Relaxed structures: P63mc GaN(11-20) on Pnma Ca2GeO4(010)

2 cells of GaN(11-20) on 1 of Ca2GeO4(010), with [0001] along [001]; the film is strained by +3.0% and +1.1% in the plane and −1.1% along its normal. The learned potential PET-MAD placed the film on the substrate, for up to three pairs of terminations. DFT then relaxed up to 6 Å on each side of the interface, with the rest of the substrate held and the rest of the film rigid, and the same atoms of each slab alone.

The interface (24 Ca, 48 Ga, 12 Ge, 48 N and 48 O atoms), relaxed in r2SCAN+rVV10:
180
Lattice="5.2371 0 0 0 11.3542 0 0 0 51.84" pbc="T T F"
O 3.812 9.83 6.646
Ca 4.988 0.56 6.692
O 4.711 2.891 7.104
O 4.401 6.026 7.852
O 1.135 10.409 7.947
Ge 5.043 4.382 8.063
Ca 5.108 8.162 8.068
Ge 2.886 10.291 8.054
O 1.52 4.49 8.225
O 3.558 0.561 8.326
Ca 2.704 2.634 8.463
O 3.619 9.378 9.395
O 4.139 3.944 9.579
Ca 2.712 5.812 9.55
Ca 5.197 11.231 9.851
O 1.077 7.643 10.02
O 1.396 1.783 10.105
O 1.18 5.205 11.39
Ge 0.38 6.785 11.414
O 3.871 6.766 11.426
O 3.982 1.031 11.453
Ge 2.241 1.061 11.476
Ca 5.233 3.231 11.453
Ca 2.645 8.812 11.487
O 1.508 10.787 11.486
O 1.487 1.864 12.846
O 1.132 7.541 12.846
Ca 0 0 13.139
Ca 2.619 5.677 13.139
O 4.105 3.813 13.431
O 3.75 9.49 13.431
O 3.729 0.528 14.831
Ca 2.577 2.505 14.831
O 1.386 4.622 14.831
Ge 4.877 4.583 14.831
O 4.126 6.205 14.831
Ca 0.042 8.182 14.831
O 1.232 10.299 14.831
Ge 2.979 10.26 14.831
O 4.105 3.813 16.231
O 3.75 9.49 16.231
Ca 0 0 16.523
Ca 2.619 5.677 16.523
O 1.487 1.864 16.816
O 1.132 7.541 16.816
Ge 2.258 1.094 18.215
O 4.005 1.055 18.215
Ca 5.195 3.172 18.215
O 1.111 5.149 18.215
O 3.851 6.732 18.215
Ge 0.36 6.771 18.215
Ca 2.66 8.849 18.215
O 1.508 10.826 18.215
O 1.487 1.864 19.615
O 1.132 7.541 19.615
Ca 0 0 19.908
Ca 2.619 5.677 19.908
O 4.105 3.813 20.2
O 3.75 9.49 20.2
Ca 0.036 8.198 21.549
O 3.74 0.511 21.614
Ca 2.569 2.469 21.62
O 1.372 4.634 21.605
Ge 4.865 4.596 21.585
O 4.115 6.217 21.598
O 1.236 10.285 21.605
Ge 2.978 10.264 21.594
O 4.081 3.858 22.989
O 3.766 9.433 22.955
Ca 2.604 5.655 23.272
Ca 5.215 11.311 23.41
O 1.404 1.867 23.55
O 1.122 7.561 23.569
O 3.961 1.195 24.842
Ca 2.642 8.883 24.818
Ge 2.247 1.105 24.945
Ca 5.183 3.087 24.868
Ge 0.344 6.79 24.942
O 1.665 10.817 24.882
O 1.112 5.2 25.024
O 3.848 6.707 24.995
O 1.489 2.077 26.232
O 1.167 7.626 26.311
Ca 2.556 5.899 26.715
Ga 1.884 2.701 27.923
N 3.776 2.748 27.939
N 3.553 8.344 27.895
Ga 1.649 8.495 28.006
N 0.949 10.208 28.028
N 1.173 4.528 28.052
Ga 4.373 10.027 28.161
Ga 4.619 4.307 28.346
Ga 4.38 1.691 29.425
N 1.106 1.719 29.466
N 3.699 5.562 29.495
N 1.046 7.366 29.504
Ga 4.316 7.424 29.451
Ga 1.679 11.211 29.456
N 3.648 11.221 29.485
Ga 1.721 5.522 29.597
Ga 1.735 2.663 31.057
N 3.709 2.688 31.061
N 1.071 4.538 31.134
Ga 4.337 4.55 31.14
Ga 1.701 8.384 31.067
N 3.678 8.383 31.064
N 1.058 10.244 31.094
Ga 4.327 10.254 31.09
N 1.074 1.718 32.645
Ga 4.34 1.731 32.64
N 1.066 7.399 32.645
Ga 4.333 7.424 32.635
Ga 1.711 11.207 32.646
Ga 1.711 5.54 32.673
N 3.681 5.556 32.655
N 3.683 11.225 32.651
Ga 1.714 2.691 34.218
N 3.687 2.705 34.217
N 1.067 4.557 34.218
Ga 4.333 4.571 34.217
Ga 1.714 8.368 34.218
N 3.687 8.382 34.217
N 1.067 10.234 34.218
Ga 4.333 10.248 34.217
N 1.067 1.718 35.792
Ga 4.333 1.732 35.79
Ga 1.714 5.53 35.792
N 3.687 5.543 35.79
N 1.067 7.395 35.792
Ga 4.333 7.409 35.79
Ga 1.714 11.207 35.792
N 3.687 11.221 35.79
Ga 1.714 2.691 37.365
N 3.687 2.705 37.363
N 1.067 4.557 37.365
Ga 4.333 4.571 37.363
Ga 1.714 8.368 37.365
N 3.687 8.382 37.363
N 1.067 10.234 37.365
Ga 4.333 10.248 37.363
N 1.067 1.718 38.938
Ga 4.333 1.732 38.936
Ga 1.714 5.53 38.938
N 3.687 5.543 38.936
N 1.067 7.395 38.938
Ga 4.333 7.409 38.936
Ga 1.714 11.207 38.938
N 3.687 11.221 38.936
Ga 1.714 2.691 40.511
N 3.687 2.705 40.51
N 1.067 4.557 40.511
Ga 4.333 4.571 40.51
Ga 1.714 8.368 40.511
N 3.687 8.382 40.51
N 1.067 10.234 40.511
Ga 4.333 10.248 40.51
N 1.074 1.727 42.084
Ga 4.337 1.725 42.054
Ga 1.72 5.536 42.055
N 3.694 5.532 42.083
N 1.074 7.404 42.084
Ga 4.337 7.402 42.054
Ga 1.72 11.213 42.055
N 3.694 11.21 42.083
Ga 1.712 2.712 43.7
N 3.68 2.705 43.664
Ga 4.332 4.548 43.701
N 1.061 4.555 43.664
Ga 1.712 8.389 43.7
N 3.68 8.382 43.664
N 1.061 10.232 43.664
Ga 4.332 10.225 43.701
Ga 1.833 0.057 44.977
Ga 4.452 1.525 44.975
Ga 1.833 5.734 44.977
Ga 4.452 7.202 44.975
N 1.028 1.714 45.194
N 3.647 5.545 45.193
N 1.028 7.391 45.194
N 3.647 11.223 45.193

The strained slab of P63mc GaN(11-20) alone (48 Ga and 48 N atoms), relaxed in r2SCAN+rVV10:
96
Lattice="5.2371 0 0 0 11.3542 0 0 0 30.24" pbc="T T F"
N 3.645 2.708 6.51
N 1.026 4.543 6.511
N 3.645 8.386 6.51
N 1.026 10.221 6.511
Ga 1.83 2.885 6.717
Ga 4.449 4.367 6.717
Ga 1.831 8.562 6.717
Ga 4.449 10.044 6.717
N 1.054 1.708 8.036
Ga 4.326 1.709 7.998
Ga 1.707 5.544 7.998
N 3.672 5.544 8.036
N 1.054 7.386 8.036
Ga 4.325 7.386 7.997
Ga 1.707 11.22 7.998
N 3.673 11.221 8.035
Ga 1.713 2.692 9.64
N 3.686 2.692 9.621
N 1.068 4.561 9.621
Ga 4.332 4.561 9.639
Ga 1.713 8.369 9.64
N 3.687 8.368 9.621
N 1.067 10.238 9.621
Ga 4.331 10.238 9.639
N 1.062 1.711 11.191
Ga 4.328 1.729 11.185
Ga 1.71 5.524 11.185
N 3.68 5.542 11.19
N 1.062 7.388 11.191
Ga 4.329 7.406 11.185
Ga 1.709 11.201 11.185
N 3.68 11.22 11.19
Ga 1.711 2.687 12.758
N 3.683 2.701 12.757
N 1.064 4.553 12.758
Ga 4.33 4.567 12.757
Ga 1.711 8.364 12.758
N 3.683 8.378 12.757
N 1.064 10.23 12.758
Ga 4.33 10.244 12.757
N 1.064 1.714 14.331
Ga 4.33 1.728 14.33
Ga 1.711 5.526 14.332
N 3.683 5.54 14.33
N 1.064 7.391 14.331
Ga 4.33 7.405 14.33
Ga 1.711 11.203 14.332
N 3.683 11.217 14.33
Ga 1.711 2.687 15.905
N 3.683 2.701 15.903
N 1.064 4.553 15.905
Ga 4.33 4.567 15.903
Ga 1.711 8.364 15.905
N 3.683 8.378 15.903
N 1.064 10.23 15.905
Ga 4.33 10.244 15.903
N 1.064 1.714 17.478
Ga 4.33 1.728 17.476
Ga 1.711 5.526 17.478
N 3.683 5.54 17.476
N 1.064 7.391 17.478
Ga 4.33 7.405 17.476
Ga 1.711 11.203 17.478
N 3.683 11.217 17.476
N 3.683 2.701 19.049
Ga 4.33 4.567 19.049
N 3.683 8.378 19.049
Ga 4.33 10.244 19.049
Ga 1.711 2.687 19.051
N 1.064 4.553 19.051
Ga 1.711 8.364 19.051
N 1.064 10.23 19.051
N 1.071 1.723 20.624
Ga 4.334 1.721 20.594
Ga 1.717 5.532 20.595
N 3.691 5.529 20.623
N 1.071 7.4 20.624
Ga 4.334 7.398 20.594
Ga 1.717 11.21 20.595
N 3.691 11.206 20.623
Ga 1.709 2.708 22.24
N 3.677 2.701 22.204
Ga 4.329 4.544 22.241
N 1.058 4.551 22.203
Ga 1.709 8.385 22.24
N 3.677 8.378 22.204
N 1.058 10.228 22.203
Ga 4.329 10.221 22.241
Ga 1.83 0.053 23.517
Ga 4.449 1.522 23.515
Ga 1.83 5.73 23.517
Ga 4.449 7.199 23.515
N 1.025 1.711 23.734
N 3.644 5.542 23.733
N 1.025 7.388 23.734
N 3.644 11.219 23.733
